Relaxed structures: C2/m Ni3Sn4(001) on Fm-3m TiN(100)

1 cell of Ni3Sn4(001) on 3 of TiN(100), with [010] along [001]; the film is strained by +4.8% and +4.6% in the plane and −3.3% along its normal. The learned potential PET-MAD placed the film on the substrate, for up to three pairs of terminations. DFT then relaxed up to 6 Å on each side of the interface, with the rest of the substrate held and the rest of the film rigid, and the same atoms of each slab alone.

The interface (18 N, 9 Ni, 12 Sn and 18 Ti atoms), relaxed in r2SCAN+rVV10:
57
Lattice="2.9929 2.9929 0 -5.9858 2.9929 0 0 0 38.4" pbc="T T F"
N -5.984 2.993 6.521
N -2.991 2.993 6.521
N 0.001 2.992 6.521
Ti -1.496 1.494 6.703
Ti -4.489 4.487 6.703
Ti -1.496 4.487 6.703
N -1.497 1.495 8.684
Ti -2.995 2.991 8.704
Ti -0.002 2.991 8.704
Ti 2.991 2.991 8.704
N -4.49 4.488 8.684
N -1.497 4.488 8.684
Ti -1.499 1.496 10.784
Ti 1.494 1.496 10.784
N -2.993 2.992 10.814
N 0 2.992 10.814
N 2.992 2.992 10.814
Ti -1.499 4.489 10.784
Ti -0.006 0.004 12.928
N -1.5 1.499 12.9
N 1.492 1.498 12.885
Ti -2.994 2.992 12.933
Ti -0.004 2.995 12.921
N -1.498 4.488 12.899
Ti -1.5 1.498 15.002
Ti 1.487 1.502 14.993
N -0.008 2.997 15.05
N 2.989 2.994 15.048
Ti -1.501 4.492 15.02
N -2.995 2.992 15.054
Ti -0.022 0.019 17.073
N -1.504 1.503 17.122
Ti 0.042 2.949 17.122
Ti -3.019 3.016 17.08
N -4.478 4.475 17.08
N -1.515 4.504 17.17
Ni -1.501 1.499 19.054
Sn -1.218 4.214 19.499
Sn 1.111 1.889 19.835
Ni -3.177 3.183 20.689
Sn -1.445 1.453 21.672
Ni 1.17 1.83 22.416
Sn -2.103 5.102 22.372
Ni -0.654 0.649 23.997
Sn -0.392 3.38 24.112
Sn -3.983 3.987 24.718
Ni -2.26 2.275 25.64
Sn -0.536 0.569 26.56
Sn -1.131 4.165 27.163
Ni -3.861 3.905 27.278
Ni -2.67 5.702 28.852
Sn 0.632 2.395 29.027
Sn -2.997 3.035 29.498
Ni -1.226 1.263 30.562
Sn -2.507 5.534 31.528
Ni -2.829 2.864 31.899
Sn -0.253 3.284 31.925

The strained slab of C2/m Ni3Sn4(001) alone (9 Ni and 12 Sn atoms), relaxed in r2SCAN+rVV10:
21
Lattice="2.9929 2.9929 0 -5.9858 2.9929 0 0 0 25.6" pbc="T T F"
Ni -1.689 1.692 6.533
Sn -1.233 4.229 6.548
Sn 0.99 1.997 6.895
Ni -3.273 3.276 7.881
Sn -1.511 1.511 8.926
Sn -2.146 5.144 9.422
Ni 1.166 1.835 9.561
Ni -0.65 0.649 11.158
Sn -0.388 3.38 11.273
Sn -3.979 3.987 11.878
Ni -2.255 2.275 12.801
Sn -0.532 0.569 13.72
Sn -1.127 4.165 14.323
Ni -3.857 3.905 14.439
Ni -2.666 5.702 16.013
Sn 0.636 2.395 16.188
Sn -2.993 3.035 16.659
Ni -1.222 1.263 17.722
Sn -2.503 5.534 18.689
Ni -2.825 2.864 19.06
Sn -0.249 3.284 19.086
